Relaxed structures: ZrNI on MoSSe

In the stack, the two sheets are strained by up to about 3% to share a cell.

The stack (I6Mo4N6S4Se4Zr6), relaxed in r2SCAN+rVV10:
30
Lattice="6.468 0 0 -3.234 5.6014 0 0 0 27.8352" pbc="T T F"
S 0 1.867 6.998
S 3.234 1.867 6.998
S -1.617 4.668 6.998
S 1.617 4.668 6.998
Mo 0 0 8.522
Mo 3.233 0 8.522
Mo -1.617 2.8 8.522
Mo 1.618 2.801 8.522
Se 0.003 1.867 10.215
Se 3.235 1.867 10.221
Se -1.618 4.666 10.219
Se 1.615 4.67 10.218
I 2.467 0.17 13.879
I -0.77 2.038 13.882
I 2.468 3.903 13.88
Zr 4.622 0.171 16.086
Zr 1.388 2.037 16.086
Zr -1.846 3.904 16.086
N 0.31 0.17 16.489
N 3.544 2.037 16.49
N 0.31 3.904 16.489
N 4.622 0.17 18.225
N 1.388 2.037 18.225
N -1.846 3.904 18.225
Zr 0.31 0.17 18.631
Zr 3.544 2.037 18.631
Zr 0.31 3.905 18.631
I 2.466 0.17 20.834
I -0.768 2.037 20.834
I 2.466 3.904 20.834
